Relaxed structures from a DFT study of AlCl3 adsorbed on Si(100)-(2×1), with one Cl on each dimer atom

They can include metastable forms and reference structures, such as a clean host or a free molecule. Learned potentials proposed many of the starting structures, and made any amorphous part.

A slab (AlCl11H16Si56), relaxed in r2SCAN+rVV10 with the first 32 atoms held:
84
Lattice="10.8715 0 0 0 10.8715 0 0 0 32" pbc="T T F"
H 0.805 0.805 5.004
H 6.24 0.804 5
H 1.913 1.913 5.004
H 7.35 1.914 5
H 3.523 3.523 5.004
H 8.958 3.522 5
H 4.63 4.63 5.004
H 10.068 4.632 5
H 0.804 6.24 5
H 6.241 6.241 5.004
H 7.348 7.348 5.004
H 1.914 7.35 5
H 3.522 8.958 5
H 8.959 8.959 5.004
H 4.632 10.068 5
H 10.066 10.066 5.004
Si 0 0 5.927
Si 5.436 0 5.927
Si 2.718 2.718 5.927
Si 8.154 2.718 5.927
Si 0 5.436 5.927
Si 5.436 5.436 5.927
Si 2.718 8.154 5.927
Si 8.154 8.154 5.927
Si 4.077 1.359 7.286
Si 9.513 1.359 7.286
Si 1.359 4.077 7.286
Si 6.795 4.077 7.286
Si 4.077 6.795 7.286
Si 9.513 6.795 7.286
Si 1.359 9.513 7.286
Si 6.795 9.513 7.286
Si 8.131 0.023 8.641
Si 5.458 2.696 8.643
Si 10.85 2.74 8.643
Si 8.176 5.414 8.643
Si 2.697 5.457 8.642
Si 0.022 8.132 8.643
Si 5.414 8.176 8.643
Si 2.74 10.85 8.644
Si 1.361 1.362 9.922
Si 4.076 4.077 9.921
Si 6.792 6.793 9.921
Si 9.512 9.514 9.919
Si 6.796 1.358 10.078
Si 9.513 4.077 10.079
Si 1.36 6.794 10.076
Si 4.077 9.512 10.079
Si 10.868 0.004 11.239
Si 2.719 2.721 11.245
Si 5.433 5.435 11.245
Si 8.149 8.157 11.239
Si 5.438 -0.001 11.476
Si 8.155 2.716 11.476
Si 0.006 5.433 11.475
Si 2.721 8.148 11.475
Si 9.585 1.296 12.729
Si 4.013 1.426 12.722
Si 1.428 4.01 12.732
Si 6.727 4.141 12.721
Si 4.144 6.726 12.732
Si 9.437 6.854 12.714
Si 6.858 9.44 12.729
Si 1.3 9.588 12.714
Si 2.223 0.504 13.941
Si 4.935 3.219 13.942
Si 3.224 4.93 13.949
Si 7.649 5.931 13.941
Si 10.35 8.676 13.889
Si 0.508 2.215 13.952
Si 5.939 7.646 13.952
Si 8.636 10.389 13.951
Cl 0.159 7.994 15.788
Cl 8.115 0.037 15.86
Cl 0.013 2.716 15.878
Cl 5.429 2.724 15.873
Cl 2.739 5.415 15.886
Cl 8.176 5.406 15.853
Cl 5.438 8.139 15.879
Cl 2.746 10.849 15.854
Cl 8.376 8.123 18.245
Al 10.396 8.634 18.183
Cl 0.023 10.658 18.244
Cl 0.917 7.251 18.904

A slab (AlCl11H16Si56), relaxed in r2SCAN+rVV10 with the first 32 atoms held:
84
Lattice="10.8715 0 0 0 10.8715 0 0 0 32" pbc="T T F"
H 0.805 0.805 5.004
H 6.24 0.804 5
H 1.913 1.913 5.004
H 7.35 1.914 5
H 3.523 3.523 5.004
H 8.958 3.522 5
H 4.63 4.63 5.004
H 10.068 4.632 5
H 0.804 6.24 5
H 6.241 6.241 5.004
H 7.348 7.348 5.004
H 1.914 7.35 5
H 3.522 8.958 5
H 8.959 8.959 5.004
H 4.632 10.068 5
H 10.066 10.066 5.004
Si 0 0 5.927
Si 5.436 0 5.927
Si 2.718 2.718 5.927
Si 8.154 2.718 5.927
Si 0 5.436 5.927
Si 5.436 5.436 5.927
Si 2.718 8.154 5.927
Si 8.154 8.154 5.927
Si 4.077 1.359 7.286
Si 9.513 1.359 7.286
Si 1.359 4.077 7.286
Si 6.795 4.077 7.286
Si 4.077 6.795 7.286
Si 9.513 6.795 7.286
Si 1.359 9.513 7.286
Si 6.795 9.513 7.286
Si 8.132 0.022 8.643
Si 5.458 2.696 8.643
Si 10.849 2.74 8.641
Si 8.176 5.414 8.643
Si 2.696 5.458 8.643
Si 0.022 8.132 8.644
Si 5.415 8.175 8.642
Si 2.74 10.85 8.643
Si 1.359 1.36 9.919
Si 4.079 4.08 9.921
Si 6.795 6.796 9.922
Si 9.51 9.511 9.922
Si 6.796 1.359 10.079
Si 9.514 4.076 10.078
Si 1.36 6.795 10.079
Si 4.078 9.512 10.077
Si 10.868 0.004 11.24
Si 2.715 2.723 11.239
Si 5.437 5.439 11.245
Si 8.152 8.154 11.245
Si 8.156 2.717 11.476
Si 0.002 5.434 11.476
Si 2.724 8.151 11.475
Si 5.439 10.866 11.475
Si 9.576 1.287 12.729
Si 4.019 1.435 12.714
Si 1.432 4.014 12.729
Si 6.732 4.145 12.721
Si 4.147 6.728 12.732
Si 9.446 6.859 12.722
Si 6.863 9.444 12.732
Si 1.284 9.572 12.714
Si 2.197 0.523 13.889
Si 4.941 3.223 13.941
Si 7.654 5.937 13.942
Si 5.943 7.648 13.95
Si 10.368 8.65 13.942
Si 0.484 2.236 13.95
Si 3.227 4.934 13.952
Si 8.658 10.364 13.952
Cl 2.875 10.717 15.79
Cl 5.465 2.695 15.853
Cl 10.838 2.755 15.861
Cl 2.733 5.434 15.879
Cl 8.149 5.442 15.873
Cl 0.024 8.128 15.854
Cl 5.458 8.133 15.886
Cl 8.159 10.859 15.879
Al 2.245 0.483 18.188
Cl 2.751 2.504 18.251
Cl 0.222 10.852 18.253
Cl 3.631 9.965 18.906

A slab (AlCl11H16Si56), relaxed in r2SCAN+rVV10 with the first 32 atoms held:
84
Lattice="10.8715 0 0 0 10.8715 0 0 0 32" pbc="T T F"
H 0.805 0.805 5.004
H 6.24 0.804 5
H 1.913 1.913 5.004
H 7.35 1.914 5
H 3.523 3.523 5.004
H 8.958 3.522 5
H 4.63 4.63 5.004
H 10.068 4.632 5
H 0.804 6.24 5
H 6.241 6.241 5.004
H 7.348 7.348 5.004
H 1.914 7.35 5
H 3.522 8.958 5
H 8.959 8.959 5.004
H 4.632 10.068 5
H 10.066 10.066 5.004
Si 0 0 5.927
Si 5.436 0 5.927
Si 2.718 2.718 5.927
Si 8.154 2.718 5.927
Si 0 5.436 5.927
Si 5.436 5.436 5.927
Si 2.718 8.154 5.927
Si 8.154 8.154 5.927
Si 4.077 1.359 7.286
Si 9.513 1.359 7.286
Si 1.359 4.077 7.286
Si 6.795 4.077 7.286
Si 4.077 6.795 7.286
Si 9.513 6.795 7.286
Si 1.359 9.513 7.286
Si 6.795 9.513 7.286
Si 8.132 0.022 8.643
Si 5.459 2.696 8.641
Si 10.85 2.74 8.644
Si 8.177 5.414 8.643
Si 2.696 5.458 8.643
Si 0.022 8.133 8.642
Si 5.414 8.176 8.643
Si 2.74 10.849 8.643
Si 1.357 1.356 9.922
Si 4.078 4.076 9.919
Si 6.798 6.797 9.922
Si 9.513 9.512 9.922
Si 6.794 1.36 10.078
Si 9.513 4.077 10.079
Si 1.358 6.796 10.077
Si 4.077 9.513 10.079
Si 2.722 2.714 11.239
Si 5.441 5.433 11.239
Si 8.157 8.154 11.245
Si 0 10.869 11.245
Si 5.436 0.002 11.476
Si 8.152 2.719 11.476
Si 10.87 5.441 11.476
Si 2.713 8.156 11.476
Si 9.577 1.292 12.722
Si 4.005 1.422 12.728
Si 1.419 4.002 12.715
Si 6.732 4.149 12.728
Si 4.153 6.736 12.715
Si 9.446 6.864 12.732
Si 6.862 9.449 12.722
Si 1.291 9.58 12.732
Si 0.496 2.213 13.942
Si 3.241 4.913 13.891
Si 5.941 7.658 13.942
Si 10.366 8.66 13.949
Si 8.655 10.371 13.943
Si 2.211 0.503 13.952
Si 4.955 3.2 13.95
Si 7.652 5.944 13.952
Cl 2.565 5.59 15.792
Cl 2.706 0.001 15.878
Cl 5.476 2.679 15.859
Cl 10.845 2.74 15.855
Cl 8.153 5.449 15.878
Cl 5.415 8.18 15.855
Cl 10.852 8.174 15.886
Cl 8.161 10.865 15.874
Cl 2.701 2.926 18.247
Al 3.204 4.949 18.189
Cl 5.226 5.455 18.251
Cl 1.815 6.332 18.913

A slab (AlCl11H16Si56), relaxed in r2SCAN+rVV10 with the first 32 atoms held:
84
Lattice="10.8715 0 0 0 10.8715 0 0 0 32" pbc="T T F"
H 0.805 0.805 5.004
H 6.24 0.804 5
H 1.913 1.913 5.004
H 7.35 1.914 5
H 3.523 3.523 5.004
H 8.958 3.522 5
H 4.63 4.63 5.004
H 10.068 4.632 5
H 0.804 6.24 5
H 6.241 6.241 5.004
H 7.348 7.348 5.004
H 1.914 7.35 5
H 3.522 8.958 5
H 8.959 8.959 5.004
H 4.632 10.068 5
H 10.066 10.066 5.004
Si 0 0 5.927
Si 5.436 0 5.927
Si 2.718 2.718 5.927
Si 8.154 2.718 5.927
Si 0 5.436 5.927
Si 5.436 5.436 5.927
Si 2.718 8.154 5.927
Si 8.154 8.154 5.927
Si 4.077 1.359 7.286
Si 9.513 1.359 7.286
Si 1.359 4.077 7.286
Si 6.795 4.077 7.286
Si 4.077 6.795 7.286
Si 9.513 6.795 7.286
Si 1.359 9.513 7.286
Si 6.795 9.513 7.286
Si 8.132 0.022 8.644
Si 5.458 2.696 8.641
Si 10.85 2.74 8.644
Si 8.177 5.414 8.643
Si 2.696 5.458 8.643
Si 0.022 8.133 8.642
Si 5.414 8.176 8.644
Si 2.74 10.849 8.643
Si 1.357 1.356 9.922
Si 4.078 4.076 9.919
Si 6.798 6.797 9.921
Si 9.513 9.512 9.921
Si 6.793 1.36 10.078
Si 9.512 4.077 10.079
Si 1.358 6.796 10.077
Si 4.077 9.513 10.079
Si 2.721 2.714 11.239
Si 5.44 5.433 11.239
Si 8.156 8.155 11.245
Si -0.001 10.869 11.245
Si 5.435 0.002 11.476
Si 8.152 2.719 11.476
Si 10.869 5.442 11.476
Si 2.712 8.156 11.476
Si 9.576 1.292 12.722
Si 4.004 1.422 12.729
Si 1.418 4.002 12.715
Si 6.731 4.15 12.729
Si 4.152 6.735 12.714
Si 9.445 6.864 12.732
Si 6.862 9.449 12.722
Si 1.29 9.58 12.732
Si 0.495 2.214 13.942
Si 3.241 4.913 13.889
Si 5.94 7.658 13.942
Si 10.365 8.66 13.95
Si 8.655 10.371 13.943
Si 2.209 0.503 13.952
Si 4.954 3.199 13.951
Si 7.651 5.944 13.952
Cl 2.565 5.593 15.79
Cl 2.702 0.001 15.879
Cl 5.477 2.677 15.86
Cl 10.844 2.742 15.855
Cl 8.153 5.449 15.879
Cl 5.412 8.183 15.854
Cl 10.848 8.174 15.887
Cl 8.161 10.866 15.874
Cl 2.703 2.93 18.244
Al 3.211 4.951 18.186
Cl 5.234 5.455 18.245
Cl 1.825 6.336 18.913
